Relaxed surfaces of Mo3Si (Pm-3n)

Miller indices refer to the conventional cell with roughly a = 4.9 Å. A slab's termination, or an adsorbate's site, needn't be the most stable one. Unless it was free, the lattice is the bulk crystal's, which may come from another functional.

A (100) slab (24 Mo and 8 Si atoms), relaxed in r2SCAN:
32
Lattice="6.9082 0 0 0 6.9082 0 0 0 24.3497" pbc="T T F"
Mo 1.727 1.727 7.527
Si 6.877 3.486 8.47
Si 3.486 6.877 8.47
Mo 6.076 0.916 8.667
Mo 4.286 2.538 8.667
Mo 2.538 4.286 8.667
Mo 0.916 6.076 8.667
Mo 5.181 5.181 9.506
Mo 1.727 1.727 9.796
Mo 4.289 0.877 10.967
Mo 6.073 2.577 10.967
Si 3.47 3.47 10.969
Mo 0.877 4.289 10.967
Mo 2.577 6.073 10.967
Si 6.893 6.893 10.969
Mo 5.181 5.181 12.041
Mo 1.727 1.727 12.308
Si 3.439 0.016 13.381
Mo 6.031 0.835 13.383
Mo 4.331 2.619 13.383
Si 0.016 3.439 13.381
Mo 2.619 4.331 13.383
Mo 0.835 6.031 13.383
Mo 5.181 5.181 14.553
Mo 1.727 1.727 14.844
Mo 4.37 0.832 15.683
Mo 5.992 2.622 15.683
Mo 0.832 4.37 15.683
Mo 2.622 5.992 15.683
Si 0.032 0.032 15.88
Si 3.422 3.422 15.88
Mo 5.181 5.181 16.822

A (100) slab with C added as an adsorbate (1 C, 24 Mo and 8 Si atoms), relaxed in r2SCAN with the first 17 atoms held:
33
Lattice="6.9082 0 0 0 6.9082 0 0 0 24.3497" pbc="T T F"
Mo 1.727 1.727 6.277
Si 6.877 3.486 7.22
Si 3.486 6.877 7.22
Mo 6.076 0.916 7.417
Mo 4.286 2.538 7.417
Mo 2.538 4.286 7.417
Mo 0.916 6.076 7.417
Mo 5.181 5.181 8.256
Mo 1.727 1.727 8.546
Mo 4.289 0.877 9.717
Mo 6.073 2.577 9.717
Si 3.47 3.47 9.719
Mo 0.877 4.289 9.717
Mo 2.577 6.073 9.717
Si 6.893 6.893 9.719
Mo 5.181 5.181 10.791
Mo 1.727 1.727 11.058
Mo 6.035 0.846 12.112
Mo 4.324 2.607 12.127
Mo 2.608 4.327 12.112
Mo 0.847 6.038 12.127
Si 3.456 6.905 12.111
Si 0.014 3.44 12.163
Mo 5.201 5.16 13.312
Mo 1.693 1.76 13.576
Mo 4.317 0.833 14.422
Mo 2.621 6.045 14.421
Mo 5.977 2.572 14.513
Mo 0.881 4.385 14.514
Si 6.888 0.014 14.566
Si 3.44 3.474 14.566
Mo 5.196 5.166 15.719
C 6.509 3.851 16.031

A (100) slab with C added as an adsorbate (1 C, 24 Mo and 8 Si atoms), relaxed in r2SCAN with the first 17 atoms held:
33
Lattice="6.9082 0 0 0 6.9082 0 0 0 24.3497" pbc="T T F"
Mo 1.727 1.727 6.277
Si 6.877 3.486 7.22
Si 3.486 6.877 7.22
Mo 6.076 0.916 7.417
Mo 4.286 2.538 7.417
Mo 2.538 4.286 7.417
Mo 0.916 6.076 7.417
Mo 5.181 5.181 8.256
Mo 1.727 1.727 8.546
Mo 4.289 0.877 9.717
Mo 6.073 2.577 9.717
Si 3.47 3.47 9.719
Mo 0.877 4.289 9.717
Mo 2.577 6.073 9.717
Si 6.893 6.893 9.719
Mo 5.181 5.181 10.791
Mo 1.727 1.727 11.058
Mo 6.024 0.839 12.114
Mo 4.32 2.605 12.134
Si 6.888 3.445 12.087
Mo 2.634 4.34 12.117
Mo 0.84 6.026 12.153
Si 3.432 6.906 12.165
Mo 5.181 5.206 13.349
Mo 1.746 1.755 13.54
Mo 5.947 2.601 14.425
Mo 0.847 4.252 14.377
Mo 4.33 0.833 14.454
Si 0.012 0.194 14.598
Si 3.464 3.491 14.594
Mo 2.466 6.041 14.595
Mo 5.596 5.239 15.674
C 0.694 5.751 15.813

A (100) slab with O added as an adsorbate (24 Mo, 1 O and 8 Si atoms), relaxed in r2SCAN with the first 17 atoms held:
33
Lattice="6.9082 0 0 0 6.9082 0 0 0 24.3497" pbc="T T F"
Mo 1.727 1.727 6.277
Si 6.877 3.486 7.22
Si 3.486 6.877 7.22
Mo 6.076 0.916 7.417
Mo 4.286 2.538 7.417
Mo 2.538 4.286 7.417
Mo 0.916 6.076 7.417
Mo 5.181 5.181 8.256
Mo 1.727 1.727 8.546
Mo 4.289 0.877 9.717
Mo 6.073 2.577 9.717
Si 3.47 3.47 9.719
Mo 0.877 4.289 9.717
Mo 2.577 6.073 9.717
Si 6.893 6.893 9.719
Mo 5.181 5.181 10.791
Mo 1.727 1.727 11.058
Si 3.444 0.008 12.124
Mo 6.022 0.85 12.104
Mo 4.328 2.621 12.13
Mo 2.602 4.339 12.104
Mo 0.832 6.032 12.13
Si 0.022 3.431 12.175
Mo 5.18 5.179 13.314
Mo 1.71 1.74 13.587
Mo 4.348 0.836 14.43
Mo 2.615 6.011 14.43
Mo 5.938 2.589 14.491
Mo 0.862 4.421 14.491
Si 6.899 0.051 14.569
Si 3.399 3.46 14.569
Mo 5.208 5.151 15.617
O 6.605 3.754 16.033

A (211) slab (30 Mo and 10 Si atoms), relaxed in r2SCAN:
40
Lattice="6.9082 0 0 0 8.4608 0 0 0 23.554" pbc="T T F"
Mo 2.417 3.648 7.504
Mo 4.492 7.878 7.504
Mo 1.779 0.639 7.813
Si 6.818 2.774 7.833
Mo 5.129 4.869 7.813
Si 0.09 7.005 7.833
Mo 4.165 2.23 8.308
Mo 2.743 6.461 8.308
Mo 5.978 0.708 9.263
Mo 0.93 4.938 9.263
Si 3.432 0.007 9.806
Mo 1.685 2.066 9.765
Si 3.476 4.238 9.806
Mo 5.223 6.296 9.765
Mo 6.088 3.538 10.304
Mo 0.82 7.769 10.304
Mo 4.322 2.112 11.258
Mo 2.586 6.343 11.258
Si 0 1.41 11.777
Mo 1.736 3.525 11.777
Si 0 5.641 11.777
Mo 5.172 7.756 11.777
Mo 2.586 0.708 12.296
Mo 4.322 4.938 12.296
Mo 6.088 3.512 13.25
Mo 0.82 7.743 13.25
Si 3.476 2.813 13.748
Si 3.432 7.043 13.748
Mo 5.223 0.755 13.789
Mo 1.685 4.985 13.789
Mo 0.93 2.112 14.291
Mo 5.978 6.343 14.291
Mo 2.743 0.59 15.246
Mo 4.165 4.82 15.246
Si 0.09 0.046 15.721
Mo 5.129 2.181 15.741
Si 6.818 4.276 15.721
Mo 1.779 6.412 15.741
Mo 2.417 3.403 16.05
Mo 4.492 7.633 16.05

A (211) slab with C added as an adsorbate (1 C, 30 Mo and 10 Si atoms), relaxed in r2SCAN with the first 22 atoms held:
41
Lattice="6.9082 0 0 0 8.4608 0 0 0 23.554" pbc="T T F"
Mo 2.417 3.648 6.254
Mo 4.492 7.878 6.254
Mo 1.779 0.639 6.563
Si 6.818 2.774 6.583
Mo 5.129 4.869 6.563
Si 0.09 7.005 6.583
Mo 4.165 2.23 7.058
Mo 2.743 6.461 7.058
Mo 5.978 0.708 8.013
Mo 0.93 4.938 8.013
Mo 1.685 2.066 8.515
Mo 5.223 6.296 8.515
Si 3.432 0.007 8.556
Si 3.476 4.238 8.556
Mo 6.088 3.538 9.054
Mo 0.82 7.769 9.054
Mo 4.322 2.112 10.008
Mo 2.586 6.343 10.008
Si 0 1.41 10.527
Mo 1.736 3.525 10.527
Si 0 5.641 10.527
Mo 5.172 7.756 10.527
Mo 4.327 4.941 11.027
Mo 2.588 0.712 11.05
Mo 6.089 3.504 12.003
Mo 0.822 7.758 12.011
Si 3.45 2.8 12.5
Mo 1.699 4.982 12.533
Si 3.421 7.061 12.495
Mo 5.203 0.754 12.557
Mo 5.997 6.349 13.005
Mo 0.927 2.094 13.077
Mo 4.247 4.803 13.948
Mo 2.705 0.605 14.017
Si 6.868 4.258 14.432
Si 0.013 0.065 14.497
Mo 5.108 2.161 14.493
Mo 1.686 6.437 14.595
Mo 2.425 3.524 14.896
Mo 4.426 7.446 14.867
C 3.257 5.719 15.498

A (211) slab with O added as an adsorbate (30 Mo, 1 O and 10 Si atoms), relaxed in r2SCAN with the first 22 atoms held:
41
Lattice="6.9082 0 0 0 8.4608 0 0 0 23.554" pbc="T T F"
Mo 2.417 3.648 6.254
Mo 4.492 7.878 6.254
Mo 1.779 0.639 6.563
Si 6.818 2.774 6.583
Mo 5.129 4.869 6.563
Si 0.09 7.005 6.583
Mo 4.165 2.23 7.058
Mo 2.743 6.461 7.058
Mo 5.978 0.708 8.013
Mo 0.93 4.938 8.013
Mo 1.685 2.066 8.515
Mo 5.223 6.296 8.515
Si 3.432 0.007 8.556
Si 3.476 4.238 8.556
Mo 6.088 3.538 9.054
Mo 0.82 7.769 9.054
Mo 4.322 2.112 10.008
Mo 2.586 6.343 10.008
Si 0 1.41 10.527
Mo 1.736 3.525 10.527
Si 0 5.641 10.527
Mo 5.172 7.756 10.527
Mo 2.588 0.707 11.045
Mo 4.319 4.951 11.06
Mo 6.081 3.524 12.019
Mo 0.83 7.733 12.006
Mo 5.221 0.754 12.531
Si 3.477 2.825 12.488
Mo 1.686 4.982 12.548
Si 3.443 7.057 12.497
Mo 0.92 2.092 13.021
Mo 5.987 6.339 13.048
Mo 2.75 0.627 13.986
Mo 4.172 4.775 14.069
Si 0.078 0.012 14.45
Mo 5.158 2.167 14.481
Si 6.855 4.282 14.47
Mo 1.826 6.412 14.535
Mo 2.388 3.287 14.809
Mo 4.474 7.57 14.861
O 3.518 6.042 15.675

A (211) slab with O added as an adsorbate (30 Mo, 1 O and 10 Si atoms), relaxed in r2SCAN with the first 22 atoms held:
41
Lattice="6.9082 0 0 0 8.4608 0 0 0 23.554" pbc="T T F"
Mo 2.417 3.648 6.254
Mo 4.492 7.878 6.254
Mo 1.779 0.639 6.563
Si 6.818 2.774 6.583
Mo 5.129 4.869 6.563
Si 0.09 7.005 6.583
Mo 4.165 2.23 7.058
Mo 2.743 6.461 7.058
Mo 5.978 0.708 8.013
Mo 0.93 4.938 8.013
Mo 1.685 2.066 8.515
Mo 5.223 6.296 8.515
Si 3.432 0.007 8.556
Si 3.476 4.238 8.556
Mo 6.088 3.538 9.054
Mo 0.82 7.769 9.054
Mo 4.322 2.112 10.008
Mo 2.586 6.343 10.008
Si 0 1.41 10.527
Mo 1.736 3.525 10.527
Si 0 5.641 10.527
Mo 5.172 7.756 10.527
Mo 4.324 4.938 11.038
Mo 2.587 0.713 11.053
Mo 6.081 3.504 11.978
Mo 0.839 7.74 12.018
Mo 5.225 0.75 12.534
Si 3.465 2.809 12.505
Mo 1.692 4.984 12.533
Si 3.435 7.05 12.493
Mo 5.997 6.325 13.03
Mo 0.91 2.14 13.088
Mo 2.725 0.588 14.007
Mo 4.195 4.826 13.966
Si 0.083 0.04 14.489
Mo 5.063 2.163 14.494
Si 6.693 4.235 14.512
Mo 1.785 6.341 14.549
Mo 2.379 3.49 14.826
Mo 4.466 7.616 14.79
O 0.94 4.708 15.717
